Relaxed point defects in Ag2InGaSe4 (I-4)

Each is one defect in a periodic cell, named by the atoms that it adds and removes. Nearby atoms may have rearranged, and its site needn't be the most stable one. Unless it was free, the lattice is the bulk crystal's, which may come from another functional.

Zn in place of one Ga atom (Ag12Ga5In6Se24Zn, charge +1), relaxed in r2SCAN+rVV10:
48
Lattice="3.0243 -9.0729 -5.6871 3.0243 9.0729 -5.6871 9.0729 -3.0243 5.6871" pbc="T T T"
Ga 9.014 -0.017 -8.493
Ag 5.741 -2.714 -8.079
Se 4.346 1.45 -7.342
Se 4.523 -4.758 -7.168
Se 7.651 -1.353 -7.014
Ag 3.149 -2.999 -5.799
In 5.883 0.103 -5.786
Ag 9.063 -3.155 -5.718
In 6.03 -6.143 -5.558
Se 6.918 2.195 -4.467
Se 5.112 3.87 -4.456
Se 10.694 -1.63 -4.333
Se 7.465 -4.471 -4.184
Se 13.544 -4.434 -4.214
Se 4.632 -1.521 -4.21
Se 4.555 -7.661 -4.083
Ga 12.045 -3.05 -2.948
Ga 6.117 -2.932 -2.935
Ag 9.058 -6.09 -2.805
Ag 2.987 -5.929 -2.825
Ag 2.94 -0.021 -2.82
Ag 9.45 -0.263 -2.555
Zn 6.011 2.97 -2.202
Se 4.719 -4.365 -1.6
Se 10.708 -10.472 -1.494
Se 7.448 -7.695 -1.475
Se 10.676 -4.436 -1.537
Se 7.465 -1.52 -1.501
Se 10.672 1.709 -1.504
Se 7.619 4.486 -1.466
Se 1.419 -1.68 -1.442
Se 4.519 1.437 -1.297
Ag 6.062 -6.034 -0.059
In 3.113 -3.068 -0.068
In 9.083 -3.005 -0.069
Ag 12.025 0.011 -0.085
In 9.121 -9.048 -0.025
Ag 0.05 0.022 -0.016
In 9.063 3.036 0.064
Ag 6.009 -0.124 0.202
Se 10.522 -7.406 1.41
Se 7.706 -4.627 1.426
Se 10.492 -1.442 1.465
Se 7.676 1.408 1.519
Se 4.339 -1.539 1.62
Ga 9.109 -6.039 2.787
Ag 6.186 -3.022 2.796
Ga 9.096 -0.025 2.82

Zn in place of one Ga atom (Ag24Ga11In12Se48Zn, charge -1), relaxed in r2SCAN+rVV10:
96
Lattice="-9.0729 -9.0729 -5.6871 9.0729 -9.0729 -5.6871 6.0486 -6.0486 11.3743" pbc="T T T"
Se 1.621 -16.721 -9.873
Ag -0.003 -15.12 -8.513
Se 1.595 -19.568 -7.192
Se -4.464 -13.498 -7.201
Se 1.595 -13.492 -7.165
In 0.049 -18.123 -5.666
Ag -3.025 -15.092 -5.686
Ag 3.013 -15.143 -5.682
In -6.043 -12.098 -5.691
In -0.048 -12.115 -5.668
In 6.036 -12.1 -5.674
Ag -3.029 -9.081 -5.683
Ag 3.017 -9.074 -5.67
Ag 9.068 -9.073 -5.677
Se 4.652 -19.758 -4.192
Se 1.429 -16.568 -4.197
Se -1.412 -13.694 -4.207
Se 4.635 -13.692 -4.198
Se -4.647 -10.507 -4.187
Se 1.401 -10.512 -4.198
Se 7.445 -10.501 -4.189
Se -1.399 -7.656 -4.194
Se 4.651 -7.649 -4.192
Ag 3.017 -18.159 -2.863
Zn 0.005 -15.132 -2.855
Ag -3.005 -12.126 -2.862
Ga 6.026 -15.128 -2.844
Ag 3.017 -12.108 -2.801
Ag 9.062 -12.111 -2.844
Ga -6.047 -9.083 -2.838
Ga 0.003 -9.094 -2.845
Ga 6.058 -9.063 -2.83
Ag 3.017 -6.065 -2.839
Ag -3.019 -6.049 -2.844
Se 4.615 -22.573 -1.484
Se -1.438 -16.544 -1.496
Se 4.613 -16.527 -1.484
Se 1.425 -13.708 -1.487
Se 7.459 -13.729 -1.49
Se -1.425 -10.486 -1.483
Se 4.63 -10.47 -1.491
Se -4.614 -7.674 -1.5
Se 1.416 -7.682 -1.486
Se 7.478 -7.675 -1.475
Se -1.43 -4.426 -1.479
Ag 6.038 -18.148 0.002
In 3.004 -15.071 -0.025
In 9.07 -15.119 0.002
Ag 0.015 -12.114 0.01
Ag 6.055 -12.09 0.013
In -3.025 -9.086 -0.005
In 3.029 -9.074 0.006
Ag -0.003 -6.054 0.01
Se 4.419 -19.574 1.502
Se 1.629 -16.712 1.473
Se 7.669 -16.722 1.486
Se -1.632 -13.539 1.487
Se 4.44 -13.522 1.507
Se 10.466 -13.522 1.502
Se 1.62 -10.659 1.506
Se 7.677 -10.663 1.487
Se -1.633 -7.479 1.495
Se 4.429 -7.477 1.485
Se 1.627 -4.626 1.491
Ga 3.013 -18.13 2.836
Ag 0.002 -15.127 2.837
Ag 6.061 -15.119 2.848
Ga -3.022 -12.116 2.839
Ga 3.023 -12.1 2.841
Ga 9.069 -12.082 2.849
Ga 3.039 -6.049 2.846
Ga 9.058 -18.151 2.852
Ag 12.083 -15.123 2.86
Ag -0.008 -9.071 2.854
Ag 6.048 -9.073 2.868
Se 4.449 -16.73 4.179
Se 10.486 -16.748 4.205
Se 1.595 -13.501 4.198
Se 7.653 -13.495 4.205
Se -1.607 -10.703 4.199
Se 4.44 -10.701 4.202
Se 10.493 -10.691 4.214
Se 1.601 -7.448 4.199
Se 4.453 -4.651 4.209
In -0.005 -12.101 5.689
In 6.046 -12.096 5.691
In 12.089 -12.09 5.689
Ag 3.019 -9.076 5.699
Ag 9.041 -9.056 5.693
In 6.071 -6.104 5.663
Ag 3.023 -3.035 5.692
Se 1.392 -10.502 7.186
Se 7.445 -10.511 7.196
Se 4.628 -7.646 7.202
Ga 6.04 -9.076 8.534
Se 7.468 -7.671 9.886

Zn in place of one Ga atom (Ag24Ga11In12Se48Zn, atomic moments summing to 0.8 μB), relaxed in r2SCAN+rVV10:
96
Lattice="-9.0729 -9.0729 -5.6871 9.0729 -9.0729 -5.6871 6.0486 -6.0486 11.3743" pbc="T T T"
Se 1.616 -16.721 -9.874
Ag -0.005 -15.123 -8.515
Se 1.593 -19.572 -7.192
Se -4.47 -13.496 -7.21
Se 1.594 -13.501 -7.168
In 0.045 -18.129 -5.668
Ag -3.041 -15.09 -5.707
Ag 3.025 -15.144 -5.692
In -0.048 -12.115 -5.678
In 6.041 -12.091 -5.679
Ag -3.033 -9.08 -5.686
Ag 3.021 -9.073 -5.672
Ag 9.07 -9.073 -5.681
Se 4.646 -19.76 -4.191
Se 1.433 -16.562 -4.207
Se -1.421 -13.704 -4.22
Se 4.632 -13.691 -4.203
Se -4.647 -10.506 -4.187
Se 1.401 -10.513 -4.205
Se 7.451 -10.498 -4.191
Se -1.409 -7.653 -4.197
Se 4.65 -7.645 -4.195
Ag 3.005 -18.161 -2.877
Zn 0.005 -15.13 -2.862
Ag -2.998 -12.126 -2.878
Ga -0.003 -9.091 -2.852
Ga 6.026 -15.129 -2.849
Ag 3.012 -12.109 -2.815
Ag 9.061 -12.113 -2.844
Ga -6.053 -9.082 -2.839
Ga 6.059 -9.064 -2.835
Ag 3.015 -6.066 -2.846
Ag -3.023 -6.046 -2.846
Se 4.619 -22.58 -1.492
Se -1.433 -16.544 -1.495
Se 4.607 -16.532 -1.497
Se 1.421 -13.698 -1.492
Se 7.455 -13.726 -1.49
Se -1.427 -10.491 -1.49
Se 4.628 -10.476 -1.501
Se -4.612 -7.675 -1.504
Se 1.413 -7.678 -1.492
Se 7.477 -7.671 -1.474
Se -1.431 -4.426 -1.484
In 3.026 -21.168 -0.005
Ag 6.032 -18.146 -0.007
In 3.009 -15.073 -0.034
In 9.066 -15.122 -0.002
Ag 0.017 -12.107 0.009
Ag 6.054 -12.085 0.009
In -3.028 -9.087 -0.003
In 3.027 -9.077 -0.002
Ag -0.005 -6.051 0.006
In 3.021 -3.02 -0.005
Se 4.424 -19.577 1.496
Se 1.623 -16.71 1.459
Se 7.661 -16.726 1.482
Se -1.627 -13.536 1.481
Se 4.441 -13.523 1.501
Se 10.466 -13.521 1.493
Se 1.616 -10.659 1.501
Se 7.669 -10.658 1.493
Se -1.631 -7.479 1.49
Se 4.435 -7.475 1.482
Se 1.623 -4.626 1.488
Ga 9.057 -18.151 2.849
Ga 3.013 -18.13 2.823
Ag 0.006 -15.125 2.83
Ag 6.057 -15.123 2.844
Ga -3.02 -12.115 2.84
Ga 3.02 -12.102 2.838
Ga 9.066 -12.089 2.845
Ga 3.036 -6.047 2.844
Ag 12.081 -15.122 2.852
Ag -0.009 -9.071 2.851
Ag 6.046 -9.061 2.872
Se 4.441 -16.728 4.174
Se 10.484 -16.744 4.201
Se 1.594 -13.504 4.194
Se 7.65 -13.503 4.201
Se -1.606 -10.699 4.197
Se 4.436 -10.694 4.195
Se 10.492 -10.689 4.208
Se 1.6 -7.451 4.193
Se 4.459 -4.645 4.199
In -0.009 -12.102 5.688
In 6.041 -12.099 5.684
Ag 3.017 -9.072 5.698
Ag 9.041 -9.065 5.684
In 6.066 -6.097 5.663
Ag 3.025 -3.037 5.685
Se 1.393 -10.501 7.181
Se 7.446 -10.509 7.19
Se 4.626 -7.644 7.195
Ga 6.04 -9.07 8.533
Se 7.47 -7.663 9.879
